Relaxed structures: P63/mmc Mg(0001) on P41212 Ti5Si4(001)

15 cells of Mg(0001) on 3 of Ti5Si4(001), with [11-20] along [110]; the film is strained by +4.1% and +0.2% in the plane and −1.0% along its normal. The learned potential PET-MAD placed the film on the substrate, for up to three pairs of terminations. DFT then relaxed up to 6 Å on each side of the interface, with the rest of the substrate held and the rest of the film rigid, and the same atoms of each slab alone.

The interface (Mg75Si48Ti60), relaxed in r2SCAN+rVV10:
183
Lattice="6.6787 6.6787 0 -13.3574 6.6787 0 0 0 38.4" pbc="T T F"
Ti -4.547 4.404 7.37
Ti 2.132 4.404 7.37
Ti -4.547 11.082 7.37
Si -7.027 4.856 7.828
Si -0.348 4.856 7.828
Si -7.027 11.535 7.828
Ti -9.078 6.627 7.945
Ti -2.399 6.627 7.945
Ti 4.28 6.627 7.945
Si -10.822 8.606 8.146
Si -4.144 8.606 8.146
Si 2.535 8.606 8.146
Ti -2.258 3.427 8.699
Ti -8.937 10.106 8.699
Ti -2.258 10.106 8.699
Ti -12.295 6.709 8.8
Ti -5.616 6.709 8.8
Ti 1.062 6.709 8.8
Si -0.939 1.372 9.417
Si -7.618 8.051 9.417
Si -0.939 8.051 9.417
Si -10.357 5.273 9.552
Si -3.679 5.273 9.552
Si 3 5.273 9.552
Ti -5.635 3.377 9.811
Ti 1.043 3.377 9.811
Ti -5.635 10.056 9.811
Ti -7.816 5.537 10.272
Ti -1.138 5.537 10.272
Ti -7.816 12.216 10.272
Ti -9.978 7.701 10.699
Ti -3.3 7.701 10.699
Ti 3.379 7.701 10.699
Si -1.327 3.056 11.049
Si -8.006 9.735 11.049
Si -1.327 9.735 11.049
Si -5.309 5.729 11.226
Si 1.37 5.729 11.226
Si -5.309 12.407 11.226
Ti -0.024 0.992 11.776
Ti -6.703 7.671 11.776
Ti -0.024 7.671 11.776
Ti -3.312 4.324 11.868
Ti 3.367 4.324 11.868
Ti -3.312 11.003 11.868
Si -4.715 2.391 12.372
Si 1.964 2.391 12.372
Si -4.715 9.07 12.372
Si -8.679 6.374 12.549
Si -2 6.374 12.549
Si 4.679 6.374 12.549
Ti -6.696 4.372 12.927
Ti -0.017 4.372 12.927
Ti -6.696 11.051 12.927
Ti -2.196 2.196 13.317
Ti -8.875 8.875 13.317
Ti -2.196 8.875 13.317
Ti -11.031 6.705 13.73
Ti -4.374 6.681 13.731
Ti 2.331 6.709 13.732
Si 0.322 2.012 14.079
Si -6.355 8.679 14.091
Si 0.326 8.684 14.081
Si -9.06 4.721 14.271
Si -2.383 4.713 14.271
Si 4.305 4.722 14.275
Ti -4.332 3.326 14.814
Ti 2.369 3.315 14.786
Ti -0.973 6.693 14.839
Ti -4.322 9.996 14.796
Ti -7.661 6.703 14.865
Ti 5.691 6.714 14.861
Si 0.982 5.311 15.404
Si -5.722 11.988 15.403
Si -5.723 5.316 15.485
Si -9.717 8.02 15.599
Si -3.058 7.996 15.56
Si 3.625 8.024 15.61
Ti -0.991 3.311 15.942
Ti -7.675 9.979 15.946
Ti -0.986 9.986 15.918
Ti 1.149 1.16 16.36
Ti -5.528 7.831 16.403
Ti 1.146 7.828 16.378
Ti -3.342 5.627 16.777
Ti 3.371 5.629 16.777
Ti -10.04 5.658 16.75
Si 1.425 3.695 17.098
Si -1.371 7.63 17.143
Si -5.301 10.383 17.116
Si -1.373 0.95 17.209
Si -5.28 3.684 17.165
Si -8.034 7.627 17.21
Ti -0.011 5.639 17.776
Ti -6.674 12.349 17.782
Ti -6.683 5.648 17.949
Ti -3.397 8.983 17.889
Ti -3.389 2.26 18.044
Ti -10.049 8.981 17.981
Si -1.944 10.874 18.35
Si -1.89 4.19 18.452
Si -8.485 10.866 18.52
Ti 0.02 2.398 18.711
Si 1.905 6.943 18.704
Si -11.528 7.066 18.742
Ti 0.002 8.961 18.745
Si -4.757 7.044 18.792
Ti -6.596 8.987 18.791
Mg -2.247 6.651 19.459
Mg 2.367 4.467 19.593
Mg -8.962 6.766 19.619
Mg -4.583 11.288 19.677
Mg -4.577 4.434 19.784
Mg 4.653 6.687 19.756
Mg -7.735 4.206 20.845
Mg -0.094 5.13 20.785
Mg -1.931 2.815 20.862
Mg -3.815 8.789 20.874
Mg -8.604 9.509 20.943
Mg 1.695 1.804 20.998
Mg -6.317 6.888 21.01
Mg 2.137 8.243 20.979
Mg -0.782 8.061 21.403
Mg -9.625 6.019 22.899
Mg 1.968 5.529 23.135
Mg -5.258 10.424 23.129
Mg -3.479 4.079 23.193
Mg -0.168 3.209 23.326
Mg 4.188 7.697 23.326
Mg -12.725 6.819 23.374
Mg -4.262 7.203 23.398
Mg -8.286 11.364 23.365
Mg -6.513 5.034 23.454
Mg -1.222 6.185 23.495
Mg -7.388 8.198 23.47
Mg -10.406 9.086 23.522
Mg -2.199 9.578 23.486
Mg 1.003 8.6 23.619
Mg 1.023 1.939 25.932
Mg -2.093 2.83 25.932
Mg -5.21 3.72 25.932
Mg 3.249 4.166 25.932
Mg -8.327 4.611 25.932
Mg 0.133 5.056 25.932
Mg -2.984 5.947 25.932
Mg 5.476 6.392 25.932
Mg -6.101 6.837 25.932
Mg 2.359 7.282 25.932
Mg -9.217 7.728 25.932
Mg -0.758 8.173 25.932
Mg -3.874 9.063 25.932
Mg -6.991 9.954 25.932
Mg -4.765 12.18 25.932
Mg -0.285 3.243 28.501
Mg -3.401 4.134 28.501
Mg -6.518 5.024 28.501
Mg 1.941 5.47 28.501
Mg -9.635 5.915 28.501
Mg -1.175 6.36 28.501
Mg -12.752 6.805 28.501
Mg -4.292 7.251 28.501
Mg 4.168 7.696 28.501
Mg -7.409 8.141 28.501
Mg 1.051 8.586 28.501
Mg -10.525 9.032 28.501
Mg -2.066 9.477 28.501
Mg -5.182 10.367 28.501
Mg -8.299 11.258 28.501
Mg 1.024 1.938 31.087
Mg -2.093 2.829 31.087
Mg -5.21 3.719 31.087
Mg 3.25 4.164 31.087
Mg -8.326 4.61 31.087
Mg 0.133 5.055 31.087
Mg -2.983 5.945 31.087
Mg 5.476 6.391 31.087
Mg -6.1 6.836 31.087
Mg 2.36 7.281 31.087
Mg -9.217 7.726 31.087
Mg -0.757 8.172 31.087
Mg -3.874 9.062 31.087
Mg -6.991 9.953 31.087
Mg -4.764 12.179 31.087

The strained slab of P63/mmc Mg(0001) alone (Mg75), relaxed in r2SCAN+rVV10:
75
Lattice="6.6787 6.6787 0 -13.3574 6.6787 0 0 0 24" pbc="T T F"
Mg 1.011 1.948 6.848
Mg -2.106 2.839 6.848
Mg 0.122 5.066 6.847
Mg -2.996 5.957 6.85
Mg 2.346 7.292 6.849
Mg -9.227 7.737 6.85
Mg -0.772 8.184 6.849
Mg -5.221 3.731 6.851
Mg 3.236 4.177 6.85
Mg -8.338 4.62 6.855
Mg 5.461 6.405 6.857
Mg -6.113 6.849 6.851
Mg -3.887 9.075 6.853
Mg -7.005 9.967 6.856
Mg -4.779 12.192 6.851
Mg -0.289 3.251 9.432
Mg -3.406 4.139 9.434
Mg -6.524 5.034 9.434
Mg 1.937 5.478 9.436
Mg -9.643 5.92 9.434
Mg -1.179 6.365 9.431
Mg -12.76 6.812 9.436
Mg -4.297 7.258 9.435
Mg 4.16 7.708 9.434
Mg -7.416 8.148 9.436
Mg 1.042 8.594 9.433
Mg -10.533 9.038 9.434
Mg -2.068 9.482 9.436
Mg -5.19 10.374 9.435
Mg -8.309 11.266 9.437
Mg 1.004 1.949 11.998
Mg -2.113 2.839 11.998
Mg -5.229 3.73 11.998
Mg 3.23 4.175 11.998
Mg -8.346 4.62 11.998
Mg 0.114 5.065 11.998
Mg -3.003 5.956 11.998
Mg 5.457 6.401 11.998
Mg -6.12 6.846 11.998
Mg 2.34 7.292 11.998
Mg -9.236 7.737 11.998
Mg -0.777 8.182 11.998
Mg -3.894 9.073 11.998
Mg -7.01 9.963 11.998
Mg -4.784 12.189 11.998
Mg -0.304 3.253 14.567
Mg -3.421 4.143 14.567
Mg -6.537 5.034 14.567
Mg 1.922 5.479 14.567
Mg -9.654 5.924 14.567
Mg -1.194 6.37 14.567
Mg -12.771 6.815 14.567
Mg -4.311 7.26 14.567
Mg 4.149 7.705 14.567
Mg -7.428 8.151 14.567
Mg 1.032 8.596 14.567
Mg -10.544 9.041 14.567
Mg -2.085 9.486 14.567
Mg -5.202 10.377 14.567
Mg -8.318 11.267 14.567
Mg 1.005 1.947 17.153
Mg -2.112 2.838 17.153
Mg -5.229 3.729 17.153
Mg 3.231 4.174 17.153
Mg -8.345 4.619 17.153
Mg 0.114 5.064 17.153
Mg -3.002 5.955 17.153
Mg 5.457 6.4 17.153
Mg -6.119 6.845 17.153
Mg 2.341 7.29 17.153
Mg -9.236 7.736 17.153
Mg -0.776 8.181 17.153
Mg -3.893 9.071 17.153
Mg -7.01 9.962 17.153
Mg -4.783 12.188 17.153

The interface (Mg75Si48Ti60), relaxed in r2SCAN+rVV10:
183
Lattice="6.6787 6.6787 0 -13.3574 6.6787 0 0 0 38.4" pbc="T T F"
Si -5.188 5.889 7.422
Si 1.491 5.889 7.422
Si -5.187 12.568 7.422
Ti -0.103 0.994 7.731
Ti -6.782 7.673 7.731
Ti -0.103 7.673 7.731
Ti -3.391 4.314 7.805
Ti 3.288 4.314 7.805
Ti -3.391 10.993 7.805
Si 1.992 2.284 8.315
Si -4.687 8.963 8.315
Si 1.992 8.963 8.315
Si -8.755 6.37 8.402
Si -2.076 6.37 8.402
Si 4.603 6.37 8.402
Ti -6.689 4.422 8.938
Ti -0.01 4.422 8.938
Ti -6.689 11.101 8.938
Ti -2.178 2.222 9.21
Ti -8.857 8.901 9.21
Ti -2.178 8.901 9.21
Ti -11.03 6.715 9.766
Ti -4.351 6.715 9.766
Ti 2.328 6.715 9.766
Si 0.287 2.022 10.002
Si -6.392 8.701 10.002
Si 0.287 8.701 10.002
Si -9.058 4.702 10.145
Si -2.38 4.702 10.145
Si 4.299 4.702 10.145
Ti -4.331 3.311 10.725
Ti 2.348 3.311 10.725
Ti -4.331 9.99 10.725
Ti -7.683 6.71 10.785
Ti -1.004 6.71 10.785
Ti 5.675 6.71 10.785
Si -5.752 5.298 11.36
Si 0.927 5.298 11.36
Si -5.752 11.976 11.36
Si -9.702 8.033 11.52
Si -3.023 8.033 11.52
Si 3.656 8.033 11.52
Ti -1.04 3.318 11.886
Ti -7.718 9.996 11.886
Ti -1.04 9.996 11.886
Ti 1.143 1.148 12.286
Ti -5.536 7.827 12.286
Ti 1.143 7.827 12.286
Ti -10.035 5.646 12.669
Ti -3.357 5.646 12.669
Ti 3.322 5.646 12.669
Si -5.349 3.642 13.047
Si 1.33 3.642 13.047
Si -5.349 10.321 13.047
Si -1.374 0.951 13.218
Si -8.053 7.63 13.218
Si -1.374 7.63 13.218
Ti -3.369 2.343 13.826
Ti -6.652 5.69 13.766
Ti 0.02 5.683 13.759
Ti -10.043 9.024 13.832
Ti -3.364 9.024 13.83
Ti -6.66 12.362 13.776
Si -1.966 4.289 14.36
Si -8.655 10.97 14.399
Si -1.967 10.981 14.356
Si -4.665 6.963 14.548
Si 2.01 6.959 14.546
Si -11.339 6.963 14.551
Ti 0.037 2.299 14.933
Ti -6.656 8.995 14.942
Ti 0.014 8.992 14.913
Ti -4.503 11.145 15.342
Ti -4.487 4.473 15.354
Ti 2.19 4.457 15.351
Ti -2.3 6.649 15.717
Ti -8.953 6.678 15.734
Ti 4.384 6.681 15.729
Si -7.007 4.717 16.084
Si -0.322 4.695 16.071
Si -7.033 11.415 16.11
Si -10.929 8.62 16.233
Si -4.286 8.619 16.221
Si 2.362 8.646 16.195
Ti -2.306 3.305 16.733
Ti -2.32 9.995 16.707
Ti -8.97 9.995 16.839
Ti -12.305 6.611 16.904
Ti -5.582 6.575 16.916
Ti 1.054 6.602 16.895
Si -0.872 8.019 17.367
Si -0.89 1.343 17.468
Si -7.49 7.996 17.531
Si -10.303 5.313 17.623
Si -3.581 5.272 17.721
Si 3.026 5.306 17.661
Ti -5.779 3.339 17.834
Ti 0.928 3.295 17.805
Ti -5.738 10.047 17.769
Ti -1.126 5.521 18.339
Ti -7.896 5.499 18.38
Ti 5.374 5.601 18.396
Ti -9.844 7.671 18.428
Ti -3.232 7.717 18.436
Ti 3.355 7.799 18.391
Si -1.546 9.655 19.046
Si -1.573 3.069 19.14
Si -7.931 9.695 19.231
Mg 0.859 0.895 19.742
Mg -5.16 5.987 19.902
Mg 0.274 7.684 19.936
Mg 2.616 5.787 20.327
Mg -3.527 11.465 20.317
Mg -4.101 3.007 20.504
Mg -5.519 8.877 20.52
Mg -10.24 9.535 20.645
Mg 0.303 3.936 20.763
Mg -8.113 7.218 20.779
Mg -1.816 1.011 20.89
Mg -2.278 5.455 20.907
Mg -6.842 11.641 20.924
Mg -7.001 4.069 21
Mg -2.585 8.39 21.152
Mg 2.379 7.689 23.092
Mg 0.867 2.245 23.247
Mg -2.087 3.264 23.223
Mg 3.081 4.54 23.234
Mg -0.002 5.617 23.232
Mg -11.603 5.883 23.186
Mg -6.196 7.168 23.19
Mg -5.104 4.191 23.302
Mg -8.536 5.045 23.347
Mg -9.454 8.106 23.383
Mg -0.693 8.677 23.377
Mg -4.101 9.593 23.356
Mg -7.188 10.145 23.394
Mg -3.112 6.508 23.491
Mg 5.398 6.619 23.502
Mg -0.911 1.925 25.885
Mg -4.028 2.816 25.885
Mg -7.145 3.706 25.885
Mg 1.315 4.151 25.885
Mg -1.802 5.042 25.885
Mg -4.919 5.932 25.885
Mg 3.541 6.378 25.885
Mg -8.035 6.823 25.885
Mg 0.424 7.268 25.885
Mg -11.152 7.713 25.885
Mg -2.692 8.159 25.885
Mg -5.809 9.049 25.885
Mg -8.926 9.94 25.885
Mg -3.583 11.275 25.885
Mg -6.7 12.166 25.885
Mg 0.897 2.339 28.454
Mg -2.219 3.229 28.454
Mg -5.336 4.12 28.454
Mg 3.124 4.565 28.454
Mg -8.453 5.01 28.454
Mg 0.007 5.455 28.454
Mg -11.57 5.901 28.454
Mg -3.11 6.346 28.454
Mg 5.35 6.791 28.454
Mg -6.227 7.237 28.454
Mg 2.233 7.682 28.454
Mg -9.343 8.127 28.454
Mg -0.884 8.572 28.454
Mg -4 9.463 28.454
Mg -7.117 10.353 28.454
Mg -0.911 1.924 31.039
Mg -4.027 2.814 31.039
Mg -7.144 3.705 31.039
Mg 1.315 4.15 31.039
Mg -1.801 5.041 31.039
Mg -4.918 5.931 31.039
Mg 3.542 6.376 31.039
Mg -8.035 6.822 31.039
Mg 0.425 7.267 31.039
Mg -11.151 7.712 31.039
Mg -2.692 8.157 31.039
Mg -5.808 9.048 31.039
Mg -8.925 9.938 31.039
Mg -3.582 11.274 31.039
Mg -6.699 12.165 31.039

The interface (Mg75Si48Ti60), relaxed in r2SCAN+rVV10:
183
Lattice="6.6787 6.6787 0 -13.3574 6.6787 0 0 0 38.4" pbc="T T F"
Si -1.523 2.876 7.477
Si -8.202 9.554 7.477
Si -1.523 9.554 7.477
Ti -10.024 7.693 7.565
Ti -3.345 7.693 7.565
Ti 3.333 7.693 7.565
Si -5.164 5.889 7.856
Si 1.514 5.889 7.856
Si -5.164 12.567 7.856
Ti -0.052 1.047 8.319
Ti -6.731 7.725 8.319
Ti -0.052 7.725 8.319
Ti -3.319 4.354 8.384
Ti 3.359 4.354 8.384
Ti -3.32 11.033 8.384
Si -4.736 2.44 9.033
Si 1.943 2.44 9.033
Si -4.736 9.119 9.033
Si -8.618 6.331 9.103
Si -1.94 6.331 9.103
Si 4.739 6.331 9.103
Ti -6.704 4.37 9.376
Ti -0.025 4.37 9.376
Ti -6.704 11.049 9.376
Ti -2.202 2.185 9.892
Ti -8.881 8.864 9.892
Ti -2.202 8.864 9.892
Ti -11.016 6.73 10.332
Ti -4.337 6.73 10.332
Ti 2.342 6.73 10.332
Si 0.282 2.024 10.657
Si -6.397 8.703 10.657
Si 0.282 8.703 10.657
Si -9.052 4.701 10.794
Si -2.373 4.701 10.794
Si 4.305 4.701 10.794
Ti -4.32 3.323 11.39
Ti 2.358 3.323 11.39
Ti -7.667 6.707 11.441
Ti -0.989 6.707 11.441
Ti 5.69 6.707 11.441
Ti -4.32 10.001 11.39
Si -5.735 5.302 11.967
Si 0.943 5.302 11.967
Si -5.735 11.981 11.967
Si -9.71 8.018 12.161
Si -3.032 8.018 12.161
Si 3.647 8.018 12.161
Ti -1.033 3.322 12.525
Ti -7.711 10.001 12.525
Ti -1.033 10.001 12.525
Ti 1.143 1.143 12.915
Ti -5.536 7.822 12.915
Ti 1.143 7.822 12.915
Ti -10.035 5.646 13.304
Ti -3.357 5.646 13.304
Ti 3.322 5.646 13.304
Si -5.33 3.653 13.686
Si 1.336 3.657 13.704
Si -5.321 10.343 13.701
Si -8.04 7.644 13.812
Si -1.369 0.962 13.877
Si -1.374 7.621 13.866
Ti -6.661 5.685 14.361
Ti 0.012 5.681 14.395
Ti -6.67 12.35 14.36
Ti -3.373 2.335 14.488
Ti -10.058 9.008 14.477
Ti -3.362 9.006 14.46
Si -1.945 10.926 14.93
Si -8.674 10.969 15.025
Si -1.998 4.293 15.06
Si -4.667 6.931 15.153
Si -11.384 6.95 15.229
Si 1.992 6.968 15.229
Ti -6.667 8.996 15.498
Ti 0.04 9.019 15.516
Ti 0.031 2.346 15.568
Ti -4.51 4.477 15.991
Ti 2.188 4.496 16.019
Ti -4.422 11.144 16.036
Ti -8.916 6.682 16.113
Ti -2.302 6.668 16.424
Ti 4.398 6.673 16.41
Si -7.076 4.703 16.649
Si -6.977 11.397 16.641
Si -0.364 4.776 16.707
Si -10.98 8.628 16.849
Si -4.314 8.594 16.76
Si 2.367 8.671 16.865
Ti -2.256 9.86 17.338
Ti -5.739 6.596 17.461
Ti -9.017 10.018 17.501
Ti -2.291 3.321 17.568
Ti 1.011 6.662 17.65
Ti -12.124 6.511 17.745
Si -7.676 8.016 17.839
Si -0.753 1.378 18.103
Ti -5.932 9.807 18.241
Ti 0.947 3.459 18.338
Ti -5.82 3.444 18.379
Si -3.755 5.306 18.359
Si 3.035 5.266 18.452
Si -0.957 8.052 18.492
Ti -8.381 5.703 18.584
Si -3.898 11.232 18.775
Ti -7.777 12.246 18.785
Ti -1.255 5.501 18.932
Mg -3.752 7.899 19.321
Mg 3.481 7.743 19.489
Mg -1.74 10.121 20.418
Mg -6.128 5.655 20.493
Mg -7.69 8.48 20.499
Mg 2.466 2.478 20.628
Mg 1.293 5.448 20.644
Mg 0.246 0.492 20.728
Mg -0.784 3.196 20.69
Mg -3.601 4.027 20.685
Mg 0.774 8.467 20.749
Mg -5.768 10.954 20.828
Mg -10.054 6.253 20.878
Mg 4.345 4.698 21.023
Mg -1.775 6.957 21.211
Mg -4.145 9.262 22.945
Mg -5.606 3.936 23.155
Mg 5.097 6.666 23.198
Mg -6.503 7.154 23.242
Mg 2.003 7.436 23.24
Mg -9.575 8.085 23.246
Mg 0.618 2.194 23.285
Mg -2.51 3.012 23.315
Mg -8.68 4.914 23.266
Mg -0.367 5.302 23.26
Mg -3.557 6.139 23.307
Mg -7.338 10.194 23.336
Mg -5.117 12.477 23.34
Mg 2.726 4.396 23.372
Mg -1.114 8.555 23.408
Mg 0.207 0.394 25.828
Mg 2.434 2.62 25.828
Mg -0.683 3.51 25.828
Mg -3.8 4.401 25.828
Mg 4.66 4.846 25.828
Mg -6.917 5.291 25.828
Mg 1.543 5.736 25.828
Mg -10.033 6.182 25.828
Mg -1.574 6.627 25.828
Mg -4.69 7.518 25.828
Mg 3.769 7.963 25.828
Mg -7.807 8.408 25.828
Mg 0.653 8.853 25.828
Mg -2.464 9.744 25.828
Mg -5.581 10.634 25.828
Mg 0.621 2.202 28.396
Mg -2.496 3.093 28.396
Mg -5.612 3.983 28.396
Mg 2.847 4.428 28.396
Mg -8.729 4.874 28.396
Mg -0.269 5.319 28.396
Mg -3.386 6.209 28.396
Mg 5.074 6.655 28.396
Mg -6.503 7.1 28.396
Mg 1.957 7.545 28.396
Mg -9.62 7.99 28.396
Mg -1.16 8.436 28.396
Mg -4.277 9.326 28.396
Mg -7.393 10.217 28.396
Mg -5.167 12.443 28.396
Mg 0.206 0.394 30.982
Mg 2.432 2.62 30.982
Mg -0.684 3.511 30.982
Mg -3.801 4.401 30.982
Mg 4.659 4.847 30.982
Mg -6.918 5.292 30.982
Mg 1.542 5.737 30.982
Mg -10.035 6.182 30.982
Mg -1.575 6.628 30.982
Mg -4.692 7.518 30.982
Mg 3.768 7.963 30.982
Mg -7.808 8.409 30.982
Mg 0.651 8.854 30.982
Mg -2.465 9.744 30.982
Mg -5.582 10.635 30.982
